Relaxed surfaces of Ti9N10Mg2 (P-3m1)

Miller indices refer to the conventional cell with roughly a = 3.0 Å, c = 27.0 Å. A slab's termination, or an adsorbate's site, needn't be the most stable one. Unless it was free, the lattice is the bulk crystal's, which may come from another functional.

A (0001) slab (2 Mg, 10 N and 9 Ti atoms), relaxed in r2SCAN:
21
Lattice="3.003 0 0 -1.5015 2.6007 0 0 0 39.0473" pbc="T T F"
Mg 1.501 0.867 7.342
N 0 0 8.571
Ti 0 1.734 9.776
N 1.501 0.867 10.991
Ti 0 0 12.197
N 0 1.734 13.428
Ti 1.501 0.867 14.652
N 0 0 15.865
Ti 0 1.734 17.081
N 1.501 0.867 18.304
Ti 0 0 19.524
N 0 1.734 20.743
Ti 1.501 0.867 21.967
N 0 0 23.183
Ti 0 1.734 24.396
N 1.501 0.867 25.619
Ti 0 0 26.851
N 0 1.734 28.056
Ti 1.501 0.867 29.271
N 0 0 30.476
Mg 0 1.734 31.706

A (0001) slab with Cl added as an adsorbate (1 Cl, 6 Mg, 30 N and 27 Ti atoms), relaxed in r2SCAN with the first 54 atoms held:
64
Lattice="0 5.2013 0 -4.5045 2.6007 0 0 0 39.0473" pbc="T T F"
Mg -1.501 0.867 6.092
Mg -3.003 3.468 6.092
Mg 0 3.468 6.092
N 0 0 7.321
N -1.501 2.601 7.321
N -3.003 5.201 7.321
Ti -3.003 1.734 8.526
Ti 0 1.734 8.526
Ti -1.501 4.334 8.526
N -1.501 0.867 9.741
N -3.003 3.468 9.741
N 0 3.468 9.741
Ti 0 0 10.947
Ti -1.501 2.601 10.947
Ti -3.003 5.201 10.947
N -3.003 1.734 12.178
N 0 1.734 12.178
N -1.501 4.334 12.178
Ti -1.501 0.867 13.402
Ti -3.003 3.468 13.402
Ti 0 3.468 13.402
N 0 0 14.615
N -1.501 2.601 14.615
N -3.003 5.201 14.615
Ti -3.003 1.734 15.831
Ti 0 1.734 15.831
Ti -1.501 4.334 15.831
N -1.501 0.867 17.054
N -3.003 3.468 17.054
N 0 3.468 17.054
Ti 0 0 18.274
Ti -1.501 2.601 18.274
Ti -3.003 5.201 18.274
N -3.003 1.734 19.493
N 0 1.734 19.493
N -1.501 4.334 19.493
Ti -1.501 0.867 20.717
Ti -3.003 3.468 20.717
Ti 0 3.468 20.717
N 0 0 21.933
N -1.501 2.601 21.933
N -3.003 5.201 21.933
Ti -3.003 1.734 23.146
Ti 0 1.734 23.146
Ti -1.501 4.334 23.146
N -1.501 0.867 24.369
N -3.003 3.468 24.369
N 0 3.468 24.369
Ti 0 0 25.601
Ti -1.501 2.601 25.601
Ti -3.003 5.201 25.601
N -3.003 1.734 26.806
N 0 1.734 26.806
N -1.501 4.334 26.806
Ti -1.501 0.867 28.012
Ti -3.003 3.468 27.997
Ti 0 3.468 27.997
N -4.494 2.595 29.248
N -1.501 2.613 29.248
N -3.014 5.195 29.248
Mg -2.986 1.724 30.391
Mg -0.017 1.724 30.391
Mg -1.501 4.355 30.391
Cl -1.501 0.867 32.218

A (0001) slab with Cl added as an adsorbate (1 Cl, 6 Mg, 30 N and 27 Ti atoms), relaxed in r2SCAN with the first 54 atoms held:
64
Lattice="0 5.2013 0 -4.5045 2.6007 0 0 0 39.0473" pbc="T T F"
Mg -1.501 0.867 6.092
Mg -3.003 3.468 6.092
Mg 0 3.468 6.092
N 0 0 7.321
N -1.501 2.601 7.321
N -3.003 5.201 7.321
Ti -3.003 1.734 8.526
Ti 0 1.734 8.526
Ti -1.501 4.334 8.526
N -1.501 0.867 9.741
N -3.003 3.468 9.741
N 0 3.468 9.741
Ti 0 0 10.947
Ti -1.501 2.601 10.947
Ti -3.003 5.201 10.947
N -3.003 1.734 12.178
N 0 1.734 12.178
N -1.501 4.334 12.178
Ti -1.501 0.867 13.402
Ti -3.003 3.468 13.402
Ti 0 3.468 13.402
N 0 0 14.615
N -1.501 2.601 14.615
N -3.003 5.201 14.615
Ti -3.003 1.734 15.831
Ti 0 1.734 15.831
Ti -1.501 4.334 15.831
N -1.501 0.867 17.054
N -3.003 3.468 17.054
N 0 3.468 17.054
Ti 0 0 18.274
Ti -1.501 2.601 18.274
Ti -3.003 5.201 18.274
N -3.003 1.734 19.493
N 0 1.734 19.493
N -1.501 4.334 19.493
Ti -1.501 0.867 20.717
Ti -3.003 3.468 20.717
Ti 0 3.468 20.717
N 0 0 21.933
N -1.501 2.601 21.933
N -3.003 5.201 21.933
Ti -3.003 1.734 23.146
Ti 0 1.734 23.146
Ti -1.501 4.334 23.146
N -1.501 0.867 24.369
N -3.003 3.468 24.369
N 0 3.468 24.369
Ti 0 0 25.601
Ti -1.501 2.601 25.601
Ti -3.003 5.201 25.601
N -3.003 1.734 26.806
N 0 1.734 26.806
N -1.501 4.334 26.806
Ti -1.506 0.87 27.997
Ti -2.998 3.47 27.997
Ti 0 3.462 27.997
N 0 0 29.198
N -1.501 2.601 29.292
N -3.003 5.201 29.292
Mg 0 1.696 30.383
Mg -3.036 1.753 30.383
Mg -1.469 4.353 30.383
Cl 0 0 32.287

A (0001) slab with Cl added as an adsorbate (1 Cl, 6 Mg, 30 N and 27 Ti atoms), relaxed in r2SCAN with the first 54 atoms held:
64
Lattice="0 5.2013 0 -4.5045 2.6007 0 0 0 39.0473" pbc="T T F"
Mg -1.501 0.867 6.092
Mg -3.003 3.468 6.092
Mg 0 3.468 6.092
N 0 0 7.321
N -1.501 2.601 7.321
N -3.003 5.201 7.321
Ti -3.003 1.734 8.526
Ti 0 1.734 8.526
Ti -1.501 4.334 8.526
N -1.501 0.867 9.741
N -3.003 3.468 9.741
N 0 3.468 9.741
Ti 0 0 10.947
Ti -1.501 2.601 10.947
Ti -3.003 5.201 10.947
N -3.003 1.734 12.178
N 0 1.734 12.178
N -1.501 4.334 12.178
Ti -1.501 0.867 13.402
Ti -3.003 3.468 13.402
Ti 0 3.468 13.402
N 0 0 14.615
N -1.501 2.601 14.615
N -3.003 5.201 14.615
Ti -3.003 1.734 15.831
Ti 0 1.734 15.831
Ti -1.501 4.334 15.831
N -1.501 0.867 17.054
N -3.003 3.468 17.054
N 0 3.468 17.054
Ti 0 0 18.274
Ti -1.501 2.601 18.274
Ti -3.003 5.201 18.274
N -3.003 1.734 19.493
N 0 1.734 19.493
N -1.501 4.334 19.493
Ti -1.501 0.867 20.717
Ti -3.003 3.468 20.717
Ti 0 3.468 20.717
N 0 0 21.933
N -1.501 2.601 21.933
N -3.003 5.201 21.933
Ti -3.003 1.734 23.146
Ti 0 1.734 23.146
Ti -1.501 4.334 23.146
N -1.501 0.867 24.369
N -3.003 3.468 24.369
N 0 3.468 24.369
Ti 0 0 25.601
Ti -1.501 2.601 25.601
Ti -3.003 5.201 25.601
N -3.003 1.734 26.806
N 0 1.734 26.806
N -1.501 4.334 26.806
Ti -2.998 3.465 27.996
Ti 0 3.473 27.996
Ti -1.506 6.065 27.996
N -1.512 2.607 29.264
N -2.993 5.207 29.264
N 0 5.19 29.264
Mg 0 1.734 30.324
Mg -3.003 1.734 30.388
Mg -1.501 4.334 30.388
Cl 0 1.734 32.569

A (0001) slab with OH added as an adsorbate (1 H, 6 Mg, 30 N, 1 O and 27 Ti atoms), relaxed in r2SCAN with the first 54 atoms held:
65
Lattice="0 5.2013 0 -4.5045 2.6007 0 0 0 39.0473" pbc="T T F"
Mg -1.501 0.867 6.092
Mg -3.003 3.468 6.092
Mg 0 3.468 6.092
N 0 0 7.321
N -1.501 2.601 7.321
N -3.003 5.201 7.321
Ti -3.003 1.734 8.526
Ti 0 1.734 8.526
Ti -1.501 4.334 8.526
N -1.501 0.867 9.741
N -3.003 3.468 9.741
N 0 3.468 9.741
Ti 0 0 10.947
Ti -1.501 2.601 10.947
Ti -3.003 5.201 10.947
N -3.003 1.734 12.178
N 0 1.734 12.178
N -1.501 4.334 12.178
Ti -1.501 0.867 13.402
Ti -3.003 3.468 13.402
Ti 0 3.468 13.402
N 0 0 14.615
N -1.501 2.601 14.615
N -3.003 5.201 14.615
Ti -3.003 1.734 15.831
Ti 0 1.734 15.831
Ti -1.501 4.334 15.831
N -1.501 0.867 17.054
N -3.003 3.468 17.054
N 0 3.468 17.054
Ti 0 0 18.274
Ti -1.501 2.601 18.274
Ti -3.003 5.201 18.274
N -3.003 1.734 19.493
N 0 1.734 19.493
N -1.501 4.334 19.493
Ti -1.501 0.867 20.717
Ti -3.003 3.468 20.717
Ti 0 3.468 20.717
N 0 0 21.933
N -1.501 2.601 21.933
N -3.003 5.201 21.933
Ti -3.003 1.734 23.146
Ti 0 1.734 23.146
Ti -1.501 4.334 23.146
N -1.501 0.867 24.369
N -3.003 3.468 24.369
N 0 3.468 24.369
Ti 0 0 25.601
Ti -1.501 2.601 25.601
Ti -3.003 5.201 25.601
N -3.003 1.734 26.806
N 0 1.734 26.806
N -1.501 4.334 26.806
Ti -1.501 0.867 28.009
Ti -3.003 3.467 28.02
Ti 0 3.467 28.019
N -4.484 2.589 29.224
N -1.501 2.623 29.224
N -3.023 5.19 29.225
Mg -2.954 1.705 30.441
Mg -0.049 1.705 30.441
Mg -1.501 4.39 30.441
O -1.501 0.867 31.595
H -1.501 0.868 32.553

A (0001) slab with OH added as an adsorbate (1 H, 6 Mg, 30 N, 1 O and 27 Ti atoms), relaxed in r2SCAN with the first 54 atoms held:
65
Lattice="0 5.2013 0 -4.5045 2.6007 0 0 0 39.0473" pbc="T T F"
Mg -1.501 0.867 6.092
Mg -3.003 3.468 6.092
Mg 0 3.468 6.092
N 0 0 7.321
N -1.501 2.601 7.321
N -3.003 5.201 7.321
Ti -3.003 1.734 8.526
Ti 0 1.734 8.526
Ti -1.501 4.334 8.526
N -1.501 0.867 9.741
N -3.003 3.468 9.741
N 0 3.468 9.741
Ti 0 0 10.947
Ti -1.501 2.601 10.947
Ti -3.003 5.201 10.947
N -3.003 1.734 12.178
N 0 1.734 12.178
N -1.501 4.334 12.178
Ti -1.501 0.867 13.402
Ti -3.003 3.468 13.402
Ti 0 3.468 13.402
N 0 0 14.615
N -1.501 2.601 14.615
N -3.003 5.201 14.615
Ti -3.003 1.734 15.831
Ti 0 1.734 15.831
Ti -1.501 4.334 15.831
N -1.501 0.867 17.054
N -3.003 3.468 17.054
N 0 3.468 17.054
Ti 0 0 18.274
Ti -1.501 2.601 18.274
Ti -3.003 5.201 18.274
N -3.003 1.734 19.493
N 0 1.734 19.493
N -1.501 4.334 19.493
Ti -1.501 0.867 20.717
Ti -3.003 3.468 20.717
Ti 0 3.468 20.717
N 0 0 21.933
N -1.501 2.601 21.933
N -3.003 5.201 21.933
Ti -3.003 1.734 23.146
Ti 0 1.734 23.146
Ti -1.501 4.334 23.146
N -1.501 0.867 24.369
N -3.003 3.468 24.369
N 0 3.468 24.369
Ti 0 0 25.601
Ti -1.501 2.601 25.601
Ti -3.003 5.201 25.601
N -3.003 1.734 26.806
N 0 1.734 26.806
N -1.501 4.334 26.806
Ti -1.506 0.87 28.014
Ti -2.998 3.47 28.014
Ti 0 3.462 28.014
N 0 -0.001 29.126
N -1.502 2.6 29.292
N -3.003 5.201 29.292
Mg 0 1.662 30.438
Mg -1.44 4.369 30.438
Mg -3.064 6.97 30.438
O 0 5.201 31.675
H 0 5.201 32.638

A (0001) slab (6 Mg, 30 N and 27 Ti atoms), relaxed in HSE06+D4 with the first 54 atoms held:
63
Lattice="0 5.2013 0 -4.5045 2.6007 0 0 0 39.0473" pbc="T T F"
Mg -1.501 0.867 6.092
Mg -3.003 3.468 6.092
Mg 0 3.468 6.092
N 0 0 7.321
N -1.501 2.601 7.321
N -3.003 5.201 7.321
Ti -3.003 1.734 8.526
Ti 0 1.734 8.526
Ti -1.501 4.334 8.526
N -1.501 0.867 9.741
N -3.003 3.468 9.741
N 0 3.468 9.741
Ti 0 0 10.947
Ti -1.501 2.601 10.947
Ti -3.003 5.201 10.947
N -3.003 1.734 12.178
N 0 1.734 12.178
N -1.501 4.334 12.178
Ti -1.501 0.867 13.402
Ti -3.003 3.468 13.402
Ti 0 3.468 13.402
N 0 0 14.615
N -1.501 2.601 14.615
N -3.003 5.201 14.615
Ti -3.003 1.734 15.831
Ti 0 1.734 15.831
Ti -1.501 4.334 15.831
N -1.501 0.867 17.054
N -3.003 3.468 17.054
N 0 3.468 17.054
Ti 0 0 18.274
Ti -1.501 2.601 18.274
Ti -3.003 5.201 18.274
N -3.003 1.734 19.493
N 0 1.734 19.493
N -1.501 4.334 19.493
Ti -1.501 0.867 20.717
Ti -3.003 3.468 20.717
Ti 0 3.468 20.717
N 0 0 21.933
N -1.501 2.601 21.933
N -3.003 5.201 21.933
Ti -3.003 1.734 23.146
Ti 0 1.734 23.146
Ti -1.501 4.334 23.146
N -1.501 0.867 24.369
N -3.003 3.468 24.369
N 0 3.468 24.369
Ti 0 0 25.601
Ti -1.501 2.601 25.601
Ti -3.003 5.201 25.601
N -3.003 1.734 26.806
N 0 1.734 26.806
N -1.501 4.334 26.806
Ti -1.501 0.867 27.98
Ti -3.003 3.468 27.98
Ti 0 3.468 27.98
N 0 0 29.171
N -1.501 2.601 29.171
N -3.003 5.201 29.171
Mg -3.003 1.734 30.386
Mg 0 1.734 30.386
Mg -1.501 4.334 30.386

A (0001) slab with Cl added as an adsorbate (1 Cl, 6 Mg, 30 N and 27 Ti atoms), relaxed in HSE06+D4 with the first 54 atoms held:
64
Lattice="0 5.2013 0 -4.5045 2.6007 0 0 0 39.0473" pbc="T T F"
Mg -1.501 0.867 6.092
Mg -3.003 3.468 6.092
Mg 0 3.468 6.092
N 0 0 7.321
N -1.501 2.601 7.321
N -3.003 5.201 7.321
Ti -3.003 1.734 8.526
Ti 0 1.734 8.526
Ti -1.501 4.334 8.526
N -1.501 0.867 9.741
N -3.003 3.468 9.741
N 0 3.468 9.741
Ti 0 0 10.947
Ti -1.501 2.601 10.947
Ti -3.003 5.201 10.947
N -3.003 1.734 12.178
N 0 1.734 12.178
N -1.501 4.334 12.178
Ti -1.501 0.867 13.402
Ti -3.003 3.468 13.402
Ti 0 3.468 13.402
N 0 0 14.615
N -1.501 2.601 14.615
N -3.003 5.201 14.615
Ti -3.003 1.734 15.831
Ti 0 1.734 15.831
Ti -1.501 4.334 15.831
N -1.501 0.867 17.054
N -3.003 3.468 17.054
N 0 3.468 17.054
Ti 0 0 18.274
Ti -1.501 2.601 18.274
Ti -3.003 5.201 18.274
N -3.003 1.734 19.493
N 0 1.734 19.493
N -1.501 4.334 19.493
Ti -1.501 0.867 20.717
Ti -3.003 3.468 20.717
Ti 0 3.468 20.717
N 0 0 21.933
N -1.501 2.601 21.933
N -3.003 5.201 21.933
Ti -3.003 1.734 23.146
Ti 0 1.734 23.146
Ti -1.501 4.334 23.146
N -1.501 0.867 24.369
N -3.003 3.468 24.369
N 0 3.468 24.369
Ti 0 0 25.601
Ti -1.501 2.601 25.601
Ti -3.003 5.201 25.601
N -3.003 1.734 26.806
N 0 1.734 26.806
N -1.501 4.334 26.806
Ti -3.003 3.468 27.948
Ti 0 3.468 27.948
Ti -1.501 0.867 27.963
N -4.491 2.593 29.193
N -1.501 2.616 29.193
N -3.016 5.194 29.193
Mg -2.982 1.721 30.308
Mg -0.021 1.721 30.308
Mg -1.501 4.359 30.308
Cl -1.501 0.867 32.128

A (0001) slab with OH added as an adsorbate (1 H, 6 Mg, 30 N, 1 O and 27 Ti atoms), relaxed in HSE06+D4 with the first 54 atoms held:
65
Lattice="0 5.2013 0 -4.5045 2.6007 0 0 0 39.0473" pbc="T T F"
Mg -1.501 0.867 6.092
Mg -3.003 3.468 6.092
Mg 0 3.468 6.092
N 0 0 7.321
N -1.501 2.601 7.321
N -3.003 5.201 7.321
Ti -3.003 1.734 8.526
Ti 0 1.734 8.526
Ti -1.501 4.334 8.526
N -1.501 0.867 9.741
N -3.003 3.468 9.741
N 0 3.468 9.741
Ti 0 0 10.947
Ti -1.501 2.601 10.947
Ti -3.003 5.201 10.947
N -3.003 1.734 12.178
N 0 1.734 12.178
N -1.501 4.334 12.178
Ti -1.501 0.867 13.402
Ti -3.003 3.468 13.402
Ti 0 3.468 13.402
N 0 0 14.615
N -1.501 2.601 14.615
N -3.003 5.201 14.615
Ti -3.003 1.734 15.831
Ti 0 1.734 15.831
Ti -1.501 4.334 15.831
N -1.501 0.867 17.054
N -3.003 3.468 17.054
N 0 3.468 17.054
Ti 0 0 18.274
Ti -1.501 2.601 18.274
Ti -3.003 5.201 18.274
N -3.003 1.734 19.493
N 0 1.734 19.493
N -1.501 4.334 19.493
Ti -1.501 0.867 20.717
Ti -3.003 3.468 20.717
Ti 0 3.468 20.717
N 0 0 21.933
N -1.501 2.601 21.933
N -3.003 5.201 21.933
Ti -3.003 1.734 23.146
Ti 0 1.734 23.146
Ti -1.501 4.334 23.146
N -1.501 0.867 24.369
N -3.003 3.468 24.369
N 0 3.468 24.369
Ti 0 0 25.601
Ti -1.501 2.601 25.601
Ti -3.003 5.201 25.601
N -3.003 1.734 26.806
N 0 1.734 26.806
N -1.501 4.334 26.806
Ti -1.501 0.867 27.963
Ti -3.003 3.467 27.979
Ti 0 3.467 27.979
N -4.482 2.588 29.166
N -1.501 2.626 29.166
N -3.025 5.188 29.166
Mg -2.952 1.704 30.377
Mg -0.05 1.704 30.377
Mg -1.501 4.392 30.377
O -1.502 6.068 31.526
H -1.503 6.068 32.482
